Relaxed point defects in ZrCuGe (I4/mmm)

Each is one defect in a periodic cell, named by the atoms that it adds and removes. Nearby atoms may have rearranged, and its site needn't be the most stable one. Unless it was free, the lattice is the bulk crystal's, which may come from another functional.

One Zr vacancy (Cu18Ge18Zr17), relaxed in r2SCAN:
53
Lattice="5.7057 5.7057 6.7724 5.7057 -5.7057 6.7724 22.8229 0 13.5447" pbc="T T T"
Zr 3.82 0 2.275
Ge 7.61 0 5.074
Cu 7.635 -1.904 6.783
Cu 9.516 0 6.774
Cu 7.635 1.904 6.783
Ge 7.538 -3.874 8.464
Ge 7.614 0 8.471
Ge 11.411 0 8.458
Ge 7.538 3.874 8.464
Zr 9.506 -1.906 9.059
Zr 13.317 -1.906 9.059
Zr 9.506 1.906 9.059
Zr 13.317 1.906 9.059
Zr 11.411 0 11.232
Zr 11.411 -3.805 11.268
Zr 15.217 0 11.268
Zr 11.411 3.805 11.268
Ge 17.117 -1.904 11.846
Ge 17.117 1.904 11.846
Ge 13.307 -1.895 11.87
Ge 13.307 1.895 11.87
Cu 17.117 -3.811 13.546
Cu 17.117 0 13.546
Cu 17.117 3.811 13.546
Cu 15.213 -1.929 13.556
Cu 19.021 -1.929 13.556
Cu 13.372 0 13.559
Cu 20.862 0 13.559
Cu 15.213 1.929 13.556
Cu 19.021 1.929 13.556
Ge 17.117 -1.909 15.244
Ge 20.991 -1.832 15.236
Ge 20.991 1.832 15.236
Ge 17.117 1.909 15.244
Zr 22.823 -3.82 15.819
Zr 19.003 0 15.819
Zr 22.823 3.82 15.819
Zr 20.915 -1.908 18.041
Zr 24.731 -1.908 18.041
Zr 20.915 1.908 18.041
Zr 24.731 1.908 18.041
Ge 26.633 -3.81 18.642
Ge 22.823 0 18.551
Ge 26.625 0 18.618
Ge 26.633 3.81 18.642
Cu 28.529 -3.745 20.331
Cu 26.599 -1.904 20.328
Cu 24.718 0 20.319
Cu 28.529 0 20.319
Cu 26.599 1.904 20.328
Cu 28.529 3.745 20.331
Ge 26.62 0 22.016
Zr 30.429 0 24.812

One Cu vacancy (Cu17Ge18Zr18), relaxed in r2SCAN:
53
Lattice="5.7057 5.7057 6.7724 5.7057 -5.7057 6.7724 22.8229 0 13.5447" pbc="T T T"
Zr 3.807 0.004 2.292
Ge 7.605 -0.004 5.088
Cu 7.692 -1.896 6.772
Cu 5.706 -0.01 6.772
Cu 9.524 0.018 6.772
Cu 7.604 1.902 6.772
Cu 5.706 3.813 6.772
Ge 7.591 -3.804 8.43
Ge 7.605 -0.004 8.456
Ge 11.411 0.004 8.481
Ge 7.605 3.807 8.456
Zr 9.513 -1.906 9.065
Zr 13.31 -1.906 9.065
Zr 9.502 1.902 9.056
Zr 13.321 1.902 9.056
Zr 11.411 -3.804 11.266
Zr 11.411 0.018 11.283
Zr 15.218 0.004 11.253
Zr 11.411 3.785 11.283
Ge 17.117 -1.906 11.836
Ge 17.117 1.902 11.846
Ge 13.311 -1.898 11.861
Ge 13.297 1.902 11.887
Cu 17.117 -3.804 13.545
Cu 15.23 -1.92 13.545
Cu 19.004 -1.92 13.545
Cu 13.398 -0.006 13.545
Cu 17.117 -0.005 13.545
Cu 20.836 -0.006 13.545
Cu 15.229 1.902 13.545
Cu 19.006 1.902 13.545
Cu 17.117 3.809 13.545
Ge 20.924 -1.898 15.229
Ge 17.117 1.902 15.244
Ge 20.937 1.902 15.203
Ge 17.117 -1.906 15.253
Zr 22.823 -3.804 15.823
Zr 19.016 0.004 15.837
Zr 22.823 0.018 15.806
Zr 22.823 3.785 15.806
Zr 20.924 -1.906 18.025
Zr 24.722 -1.906 18.025
Zr 20.913 1.902 18.034
Zr 24.732 1.902 18.034
Ge 22.823 0.004 18.609
Ge 26.629 -0.004 18.633
Ge 26.629 3.807 18.633
Ge 26.643 -3.804 18.659
Cu 26.542 -1.896 20.317
Cu 24.71 0.018 20.317
Cu 26.63 1.902 20.317
Ge 26.629 -0.004 22.001
Zr 30.427 0.004 24.797

One Ge vacancy (Cu18Ge17Zr18), relaxed in r2SCAN:
53
Lattice="5.7057 5.7057 6.7724 5.7057 -5.7057 6.7724 22.8229 0 13.5447" pbc="T T T"
Zr 3.8 0 2.292
Ge 7.631 0 5.086
Cu 9.549 0 6.74
Cu 5.706 -3.801 6.759
Cu 7.604 -1.897 6.775
Cu 7.604 1.897 6.775
Cu 5.706 3.801 6.759
Ge 7.607 -3.805 8.448
Ge 11.411 0 8.424
Ge 7.607 3.805 8.448
Ge 7.603 0 8.477
Zr 9.508 -1.904 9.046
Zr 13.315 -1.904 9.046
Zr 9.508 1.904 9.046
Zr 13.315 1.904 9.046
Zr 11.411 0 11.246
Zr 11.411 -3.814 11.266
Zr 15.226 0 11.266
Zr 11.411 3.814 11.266
Ge 13.329 -1.918 11.841
Ge 13.329 1.918 11.841
Ge 17.117 -1.925 11.858
Ge 17.117 1.925 11.858
Cu 17.117 -3.843 13.513
Cu 15.22 -1.898 13.547
Cu 19.014 -1.898 13.547
Cu 13.316 0 13.531
Cu 17.117 0 13.546
Cu 20.919 0 13.531
Cu 15.22 1.898 13.547
Cu 19.014 1.898 13.547
Cu 17.117 3.843 13.513
Ge 17.117 -1.898 15.249
Ge 20.922 -1.901 15.221
Ge 17.117 1.898 15.249
Ge 20.922 1.901 15.221
Zr 22.823 -3.8 15.837
Zr 19.023 0 15.837
Zr 22.823 0 15.803
Zr 22.823 3.8 15.837
Zr 20.958 -1.865 18.019
Zr 24.688 -1.865 18.019
Zr 20.958 1.865 18.019
Zr 24.688 1.865 18.019
Ge 26.611 -3.788 18.614
Ge 26.604 0 18.631
Ge 26.611 3.788 18.614
Cu 26.631 -1.897 20.32
Cu 24.686 0 20.285
Cu 28.529 0 20.318
Cu 26.631 1.897 20.32
Ge 26.631 0 22.022
Zr 30.42 0 24.811
